Relaxed structures from a DFT study of C at the Σ7 (321)[-111] symmetric tilt grain boundary in fcc Ir

They can include metastable forms and reference structures, such as a clean host or a free molecule. Learned potentials proposed many of the starting structures, and made any amorphous part.

A periodic cell (1 C and 143 Ir atoms), relaxed in r2SCAN with the first 24 atoms held:
144
Lattice="8.8796 -4.1531 0 2.2199 8.3061 0 0 0 25.2326" pbc="T T T"
Ir 6.044 -2.515 0.535
Ir 3.824 1.638 0.535
Ir 1.605 5.791 0.535
Ir 3.997 -0.877 0.887
Ir 1.778 3.276 0.887
Ir 8.437 3.276 0.887
Ir 1.645 0.376 1.403
Ir 8.305 0.376 1.403
Ir 6.084 4.529 1.403
Ir 8.294 -2.226 1.959
Ir 6.074 1.927 1.959
Ir 3.854 6.08 1.959
Ir 4.964 -2.226 23.273
Ir 2.744 1.927 23.273
Ir 9.404 1.927 23.273
Ir 4.974 0.376 23.83
Ir 2.755 4.529 23.83
Ir 9.414 4.529 23.83
Ir 7.328 -0.877 24.346
Ir 5.107 3.276 24.346
Ir 2.888 7.429 24.346
Ir 0.495 1.638 24.697
Ir 7.154 1.638 24.697
Ir 4.934 5.791 24.697
Ir 6.103 -0.747 2.479
Ir 3.883 3.406 2.477
Ir 10.543 3.407 2.475
Ir 3.87 0.725 2.978
Ir 1.651 4.878 2.978
Ir 8.309 4.88 2.978
Ir 1.649 2.209 3.48
Ir 8.307 2.21 3.474
Ir 6.087 6.362 3.479
Ir 1.657 -0.453 4
Ir 8.318 -0.451 4.002
Ir 6.098 3.702 4.003
Ir 8.311 -3.127 4.511
Ir 6.089 1.028 4.51
Ir 3.871 5.18 4.512
Ir 3.877 2.503 5.05
Ir 10.535 2.499 5.041
Ir 6.096 -1.651 5.052
Ir 3.87 -0.173 5.558
Ir 1.654 3.978 5.558
Ir 8.313 3.981 5.553
Ir 8.299 1.318 6.035
Ir 1.641 1.314 6.053
Ir 6.081 5.465 6.05
Ir 8.317 -1.351 6.581
Ir 6.094 2.809 6.587
Ir 3.87 6.959 6.589
Ir 6.081 0.14 7.071
Ir 3.864 4.296 7.075
Ir 10.524 4.295 7.07
Ir 6.082 -2.539 7.588
Ir 3.861 1.616 7.587
Ir 1.635 5.782 7.585
Ir 3.861 -1.062 8.124
Ir 1.65 3.086 8.128
Ir 8.305 3.096 8.124
Ir 1.632 0.406 8.636
Ir 8.296 0.418 8.6
Ir 6.081 4.57 8.646
Ir 8.305 -2.246 9.145
Ir 6.081 1.908 9.141
Ir 3.86 6.047 9.142
Ir 6.082 -0.758 9.656
Ir 3.863 3.384 9.656
Ir 10.485 3.358 9.71
Ir 1.631 4.83 10.133
Ir 3.865 0.716 10.153
Ir 8.294 4.863 10.169
Ir 1.676 2.175 10.679
Ir 8.279 2.163 10.659
Ir 6.09 6.353 10.678
Ir 8.314 -0.44 11.165
Ir 1.616 -0.486 11.265
Ir 6.118 3.73 11.263
Ir 3.768 5.036 11.728
C 1.944 7.269 11.731
Ir 8.188 -3.268 11.795
Ir 5.993 0.879 11.755
Ir 6.134 -1.648 12.095
Ir 3.924 2.498 12.099
Ir 10.067 1.545 12.631
Ir 9.524 -1.492 13.144
Ir 7.454 2.458 13.152
Ir 5.089 6.647 13.174
Ir 2.626 0.85 13.464
Ir 7.11 4.973 13.494
Ir 5.023 -0.347 14.03
Ir 2.786 3.857 14.011
Ir 9.503 3.78 14.061
Ir 7.298 -1.866 14.547
Ir 5.068 2.26 14.533
Ir 2.837 6.399 14.633
Ir 0.57 0.788 15.067
Ir 7.244 0.769 15.105
Ir 5.027 4.906 15.107
Ir 2.818 -0.693 15.595
Ir 9.449 -0.667 15.562
Ir 7.258 3.418 15.595
Ir 5.033 -2.197 16.075
Ir 9.474 1.945 16.095
Ir 2.814 1.968 16.051
Ir 5.023 0.471 16.61
Ir 2.791 4.61 16.615
Ir 9.457 4.63 16.59
Ir 7.242 -1.009 17.11
Ir 5.021 3.123 17.114
Ir 2.804 7.302 17.117
Ir 0.575 1.666 17.644
Ir 7.234 1.654 17.664
Ir 5.013 5.811 17.657
Ir 2.806 0.185 18.155
Ir 9.448 0.177 18.171
Ir 7.231 4.33 18.162
Ir 5.022 -1.311 18.647
Ir 2.798 2.845 18.64
Ir 9.46 2.848 18.646
Ir 7.223 -2.81 19.188
Ir 5.002 1.344 19.203
Ir 2.783 5.503 19.188
Ir 0.576 -0.13 19.667
Ir 7.233 -0.149 19.68
Ir 5.013 4.009 19.677
Ir 9.452 -1.625 20.188
Ir 7.231 2.529 20.19
Ir 5.013 6.687 20.186
Ir 2.785 1.049 20.724
Ir 9.446 1.051 20.727
Ir 7.225 5.204 20.72
Ir 5.006 -0.435 21.234
Ir 2.788 3.72 21.227
Ir 9.445 3.716 21.224
Ir 7.212 -1.929 21.762
Ir 4.994 2.227 21.76
Ir 2.775 6.383 21.755
Ir 0.552 0.741 22.256
Ir 7.213 0.74 22.255
Ir 4.994 4.895 22.252
Ir 2.783 -0.736 22.761
Ir 9.443 -0.738 22.756
Ir 7.224 3.418 22.759

A slab (1 C and 144 Ir atoms), relaxed in r2SCAN with the first 24 atoms held:
145
Lattice="8.8796 -4.1531 0 2.2199 8.3061 0 0 0 37.08" pbc="T T F"
Ir 4.966 -2.221 16.586
Ir 2.746 1.932 16.586
Ir 9.406 1.932 16.586
Ir 4.966 0.387 17.135
Ir 2.747 4.539 17.135
Ir 9.406 4.539 17.135
Ir 7.329 -0.869 17.655
Ir 5.109 3.284 17.655
Ir 2.889 7.437 17.655
Ir 0.492 1.646 18.005
Ir 7.152 1.646 18.005
Ir 4.932 5.799 18.005
Ir 6.042 -2.507 19.076
Ir 3.822 1.646 19.076
Ir 1.602 5.799 19.076
Ir 3.999 -0.869 19.426
Ir 1.779 3.284 19.426
Ir 8.438 3.284 19.426
Ir 1.636 0.387 19.946
Ir 8.297 0.386 19.946
Ir 6.076 4.539 19.946
Ir 8.296 -2.221 20.495
Ir 6.076 1.932 20.495
Ir 3.856 6.085 20.495
Ir 9.528 -1.605 6.497
Ir 7.308 2.548 6.497
Ir 5.088 6.701 6.497
Ir 2.791 1.036 6.934
Ir 9.451 1.036 6.934
Ir 7.231 5.189 6.934
Ir 4.992 -0.463 7.405
Ir 2.772 3.69 7.405
Ir 9.431 3.69 7.405
Ir 7.231 -1.944 7.845
Ir 5.011 2.209 7.845
Ir 2.792 6.363 7.845
Ir 0.529 0.702 8.302
Ir 7.189 0.702 8.302
Ir 4.969 4.855 8.302
Ir 2.759 -0.736 8.906
Ir 9.419 -0.736 8.906
Ir 7.199 3.417 8.906
Ir 5.005 -2.207 9.434
Ir 2.785 1.946 9.434
Ir 9.445 1.946 9.434
Ir 5.011 0.461 9.933
Ir 2.791 4.614 9.933
Ir 9.451 4.614 9.933
Ir 7.228 -1.017 10.425
Ir 5.008 3.136 10.425
Ir 2.788 7.29 10.425
Ir 0.548 1.647 10.957
Ir 7.208 1.647 10.957
Ir 4.988 5.8 10.957
Ir 2.768 0.162 11.447
Ir 9.428 0.162 11.447
Ir 7.208 4.315 11.447
Ir 4.998 -1.328 11.953
Ir 2.778 2.825 11.953
Ir 9.437 2.825 11.953
Ir 7.206 -2.829 12.494
Ir 4.986 1.325 12.494
Ir 2.766 5.478 12.494
Ir 0.561 -0.159 12.985
Ir 7.221 -0.159 12.985
Ir 5.001 3.995 12.985
Ir 9.441 -1.636 13.5
Ir 7.221 2.517 13.5
Ir 5.001 6.67 13.5
Ir 2.778 1.043 14.032
Ir 9.438 1.043 14.032
Ir 7.218 5.196 14.032
Ir 4.999 -0.442 14.543
Ir 2.779 3.711 14.543
Ir 9.439 3.711 14.543
Ir 7.206 -1.934 15.062
Ir 4.986 2.219 15.062
Ir 2.766 6.372 15.062
Ir 0.548 0.732 15.56
Ir 7.208 0.732 15.56
Ir 4.988 4.885 15.559
Ir 2.777 -0.742 16.06
Ir 9.437 -0.742 16.059
Ir 7.217 3.411 16.059
Ir 6.107 -0.742 21.021
Ir 3.886 3.413 21.02
Ir 10.546 3.411 21.018
Ir 3.877 0.731 21.52
Ir 1.658 4.887 21.523
Ir 8.317 4.886 21.521
Ir 1.656 2.219 22.02
Ir 8.315 2.218 22.024
Ir 6.097 6.372 22.019
Ir 1.666 -0.445 22.534
Ir 8.328 -0.442 22.539
Ir 6.108 3.709 22.539
Ir 6.106 1.043 23.049
Ir 8.327 -3.108 23.05
Ir 3.888 5.196 23.05
Ir 6.111 -1.635 23.583
Ir 3.891 2.516 23.579
Ir 10.551 2.522 23.585
Ir 3.889 -0.158 24.093
Ir 1.672 3.993 24.095
Ir 8.329 3.998 24.097
Ir 1.654 1.325 24.583
Ir 8.317 1.328 24.586
Ir 6.096 5.478 24.587
Ir 8.328 -1.333 25.13
Ir 6.106 2.828 25.129
Ir 3.893 6.977 25.129
Ir 6.097 0.165 25.634
Ir 3.878 4.313 25.632
Ir 10.534 4.314 25.631
Ir 6.097 -2.503 26.127
Ir 3.874 1.645 26.118
Ir 1.652 5.808 26.122
Ir 3.892 -1.026 26.65
Ir 1.674 3.129 26.662
Ir 8.343 3.131 26.667
Ir 1.681 0.455 27.148
Ir 8.328 0.452 27.125
Ir 6.126 4.617 27.148
Ir 3.879 6.096 27.648
Ir 8.339 -2.189 27.663
Ir 6.115 1.944 27.652
Ir 6.098 -0.731 28.166
Ir 3.874 3.41 28.178
Ir 10.545 3.442 28.182
Ir 1.69 4.849 28.699
Ir 3.872 0.707 28.763
Ir 8.309 4.871 28.766
Ir 1.687 2.176 29.228
Ir 8.265 2.266 29.244
Ir 6.122 6.383 29.252
Ir 1.677 -0.493 29.676
Ir 6.086 3.703 29.685
Ir 8.344 -0.456 29.837
Ir 3.962 5.188 30.146
Ir 8.351 -3.118 30.16
Ir 6.05 1.013 30.171
C 9.403 1.062 30.441
Ir 6.188 -1.606 30.585
Ir 3.962 2.545 30.587
Ir 10.611 2.565 30.643

A slab (1 C and 144 Ir atoms), relaxed in r2SCAN with the first 24 atoms held:
145
Lattice="8.8796 -4.1531 0 2.2199 8.3061 0 0 0 37.08" pbc="T T F"
Ir 4.966 -2.221 16.586
Ir 2.746 1.932 16.586
Ir 9.406 1.932 16.586
Ir 4.966 0.387 17.135
Ir 2.747 4.539 17.135
Ir 9.406 4.539 17.135
Ir 7.329 -0.869 17.655
Ir 5.109 3.284 17.655
Ir 2.889 7.437 17.655
Ir 0.492 1.646 18.005
Ir 7.152 1.646 18.005
Ir 4.932 5.799 18.005
Ir 6.042 -2.507 19.076
Ir 3.822 1.646 19.076
Ir 1.602 5.799 19.076
Ir 3.999 -0.869 19.426
Ir 1.779 3.284 19.426
Ir 8.438 3.284 19.426
Ir 1.636 0.387 19.946
Ir 8.297 0.386 19.946
Ir 6.076 4.539 19.946
Ir 8.296 -2.221 20.495
Ir 6.076 1.932 20.495
Ir 3.856 6.085 20.495
Ir 9.525 -1.605 6.496
Ir 7.304 2.548 6.495
Ir 5.085 6.701 6.496
Ir 2.788 1.036 6.933
Ir 9.447 1.036 6.933
Ir 7.228 5.189 6.933
Ir 4.988 -0.463 7.404
Ir 2.768 3.69 7.404
Ir 9.428 3.69 7.404
Ir 7.228 -1.944 7.844
Ir 5.008 2.209 7.844
Ir 2.788 6.362 7.844
Ir 0.526 0.702 8.301
Ir 7.185 0.702 8.301
Ir 4.966 4.855 8.301
Ir 2.756 -0.736 8.905
Ir 9.416 -0.736 8.905
Ir 7.196 3.417 8.905
Ir 5.002 -2.207 9.433
Ir 2.782 1.946 9.433
Ir 9.442 1.946 9.433
Ir 5.008 0.461 9.932
Ir 2.788 4.614 9.932
Ir 9.448 4.614 9.932
Ir 7.225 -1.017 10.424
Ir 5.005 3.136 10.424
Ir 2.785 7.29 10.424
Ir 0.545 1.647 10.956
Ir 7.205 1.647 10.956
Ir 4.985 5.8 10.956
Ir 2.766 0.162 11.446
Ir 9.425 0.162 11.446
Ir 7.205 4.315 11.446
Ir 4.995 -1.328 11.952
Ir 2.775 2.825 11.952
Ir 9.435 2.825 11.952
Ir 7.204 -2.829 12.493
Ir 4.984 1.324 12.493
Ir 2.764 5.478 12.493
Ir 0.559 -0.159 12.984
Ir 7.219 -0.159 12.984
Ir 4.999 3.994 12.984
Ir 9.439 -1.636 13.499
Ir 7.219 2.517 13.499
Ir 4.999 6.67 13.499
Ir 2.776 1.043 14.032
Ir 9.436 1.043 14.031
Ir 7.216 5.196 14.031
Ir 4.998 -0.442 14.543
Ir 2.778 3.711 14.542
Ir 9.438 3.711 14.542
Ir 7.205 -1.934 15.061
Ir 4.985 2.219 15.061
Ir 2.765 6.372 15.062
Ir 0.547 0.731 15.56
Ir 7.207 0.732 15.559
Ir 4.987 4.885 15.559
Ir 2.777 -0.742 16.06
Ir 9.436 -0.742 16.059
Ir 7.217 3.411 16.059
Ir 6.107 -0.74 21.02
Ir 3.885 3.411 21.022
Ir 10.546 3.411 21.023
Ir 3.878 0.733 21.522
Ir 1.657 4.886 21.523
Ir 8.315 4.886 21.52
Ir 1.654 2.219 22.017
Ir 8.313 2.218 22.019
Ir 6.094 6.374 22.016
Ir 1.669 -0.442 22.537
Ir 8.327 -0.442 22.543
Ir 6.106 3.711 22.538
Ir 8.325 -3.111 23.05
Ir 3.885 5.198 23.049
Ir 6.105 1.039 23.059
Ir 6.106 -1.635 23.581
Ir 3.888 2.515 23.581
Ir 10.548 2.519 23.583
Ir 3.888 -0.157 24.096
Ir 1.669 3.991 24.098
Ir 8.328 3.998 24.099
Ir 1.652 1.325 24.587
Ir 8.316 1.322 24.587
Ir 6.094 5.481 24.584
Ir 8.325 -1.326 25.128
Ir 6.103 2.827 25.126
Ir 3.888 6.979 25.128
Ir 6.096 0.165 25.644
Ir 3.876 4.313 25.631
Ir 10.538 4.315 25.631
Ir 6.093 -2.507 26.123
Ir 3.875 1.649 26.123
Ir 1.658 5.794 26.125
Ir 8.332 3.119 26.637
Ir 3.888 -1.015 26.657
Ir 1.669 3.131 26.659
Ir 6.113 4.616 27.143
Ir 1.677 0.467 27.155
Ir 8.326 0.451 27.175
Ir 3.89 6.095 27.64
Ir 8.313 -2.203 27.652
Ir 6.126 1.932 27.68
Ir 6.07 -0.744 28.175
Ir 3.874 3.415 28.162
Ir 10.533 3.413 28.159
Ir 3.863 0.71 28.748
Ir 8.317 4.88 28.728
Ir 1.644 4.862 28.771
Ir 8.361 2.252 29.199
Ir 6.116 6.371 29.238
Ir 1.665 2.215 29.277
Ir 1.672 -0.471 29.677
Ir 8.398 -0.471 29.736
Ir 6.106 3.725 29.677
Ir 8.364 -3.185 30.142
Ir 3.894 5.203 30.143
Ir 6.045 1.158 30.219
Ir 10.637 2.546 30.584
Ir 3.911 2.612 30.588
Ir 6.107 -1.72 30.671
C 7.068 -0.166 31.141

A slab (1 C and 144 Ir atoms), relaxed in r2SCAN with the first 24 atoms held:
145
Lattice="8.8796 -4.1531 0 2.2199 8.3061 0 0 0 37.08" pbc="T T F"
Ir 4.966 -2.221 16.586
Ir 2.746 1.932 16.586
Ir 9.406 1.932 16.586
Ir 4.966 0.387 17.135
Ir 2.747 4.539 17.135
Ir 9.406 4.539 17.135
Ir 7.329 -0.869 17.655
Ir 5.109 3.284 17.655
Ir 2.889 7.437 17.655
Ir 0.492 1.646 18.005
Ir 7.152 1.646 18.005
Ir 4.932 5.799 18.005
Ir 6.042 -2.507 19.076
Ir 3.822 1.646 19.076
Ir 1.602 5.799 19.076
Ir 3.999 -0.869 19.426
Ir 1.779 3.284 19.426
Ir 8.438 3.284 19.426
Ir 1.636 0.387 19.946
Ir 8.297 0.386 19.946
Ir 6.076 4.539 19.946
Ir 8.296 -2.221 20.495
Ir 6.076 1.932 20.495
Ir 3.856 6.085 20.495
C 8.61 2.293 6.032
Ir 6.902 2.918 6.346
Ir 9.541 -1.635 6.487
Ir 5.056 6.756 6.498
Ir 9.532 0.923 6.873
Ir 2.781 1.017 6.941
Ir 7.189 5.328 6.931
Ir 9.426 3.737 7.303
Ir 5.014 -0.437 7.425
Ir 2.815 3.647 7.419
Ir 7.229 -1.943 7.835
Ir 4.969 2.197 7.841
Ir 2.81 6.356 7.868
Ir 0.517 0.694 8.318
Ir 7.205 0.734 8.335
Ir 4.965 4.872 8.323
Ir 9.423 -0.753 8.907
Ir 2.755 -0.744 8.927
Ir 7.198 3.419 8.906
Ir 5.009 -2.195 9.439
Ir 9.431 1.947 9.406
Ir 2.768 1.93 9.451
Ir 5.004 0.468 9.94
Ir 2.785 4.61 9.933
Ir 9.438 4.599 9.903
Ir 7.23 -1.013 10.415
Ir 4.999 3.131 10.422
Ir 2.777 7.282 10.429
Ir 7.207 1.657 10.949
Ir 0.536 1.633 10.97
Ir 4.986 5.797 10.964
Ir 9.427 0.164 11.436
Ir 7.202 4.317 11.443
Ir 2.765 0.159 11.456
Ir 9.433 2.828 11.948
Ir 4.995 -1.327 11.963
Ir 2.771 2.823 11.96
Ir 7.2 -2.819 12.482
Ir 4.983 1.327 12.496
Ir 2.762 5.478 12.496
Ir 0.555 -0.156 12.985
Ir 7.218 -0.152 12.979
Ir 4.996 3.994 12.987
Ir 9.436 -1.631 13.499
Ir 7.216 2.518 13.499
Ir 4.997 6.67 13.503
Ir 2.775 1.044 14.034
Ir 9.434 1.044 14.027
Ir 7.213 5.194 14.026
Ir 4.996 -0.44 14.546
Ir 2.776 3.713 14.544
Ir 9.435 3.711 14.535
Ir 7.203 -1.934 15.058
Ir 4.983 2.221 15.064
Ir 2.763 6.375 15.061
Ir 0.543 0.733 15.56
Ir 7.205 0.734 15.559
Ir 4.986 4.886 15.561
Ir 2.777 -0.741 16.06
Ir 9.436 -0.74 16.06
Ir 7.216 3.412 16.059
Ir 6.107 -0.742 21.022
Ir 3.887 3.411 21.021
Ir 10.546 3.411 21.021
Ir 3.877 0.732 21.522
Ir 1.657 4.885 21.521
Ir 8.317 4.885 21.521
Ir 1.655 2.219 22.019
Ir 8.315 2.219 22.019
Ir 6.095 6.372 22.019
Ir 1.668 -0.442 22.538
Ir 8.328 -0.442 22.538
Ir 6.108 3.711 22.538
Ir 8.327 -3.11 23.049
Ir 6.107 1.043 23.049
Ir 3.887 5.196 23.049
Ir 6.11 -1.636 23.581
Ir 3.89 2.517 23.581
Ir 10.55 2.517 23.581
Ir 3.889 -0.159 24.097
Ir 1.67 3.995 24.097
Ir 8.329 3.994 24.097
Ir 1.655 1.324 24.587
Ir 8.314 1.325 24.587
Ir 6.095 5.478 24.587
Ir 8.326 -1.328 25.129
Ir 6.106 2.825 25.129
Ir 3.886 6.978 25.129
Ir 6.096 0.162 25.635
Ir 3.876 4.315 25.635
Ir 10.536 4.315 25.635
Ir 6.096 -2.506 26.125
Ir 3.876 1.647 26.125
Ir 1.656 5.8 26.125
Ir 3.896 -1.017 26.656
Ir 1.676 3.137 26.656
Ir 8.336 3.136 26.656
Ir 1.679 0.461 27.148
Ir 8.339 0.461 27.148
Ir 6.119 4.614 27.148
Ir 8.333 -2.207 27.647
Ir 6.113 1.946 27.647
Ir 3.893 6.099 27.647
Ir 6.087 -0.736 28.176
Ir 3.867 3.417 28.175
Ir 10.527 3.417 28.175
Ir 3.856 0.702 28.779
Ir 1.637 4.855 28.779
Ir 8.296 4.855 28.779
Ir 1.679 2.21 29.237
Ir 8.339 2.21 29.237
Ir 6.119 6.363 29.237
Ir 1.659 -0.463 29.676
Ir 8.319 -0.463 29.676
Ir 6.099 3.69 29.676
Ir 8.338 -3.117 30.147
Ir 6.119 1.036 30.148
Ir 3.899 5.189 30.147
Ir 6.196 -1.605 30.584
Ir 3.976 2.548 30.585
Ir 10.636 2.548 30.584
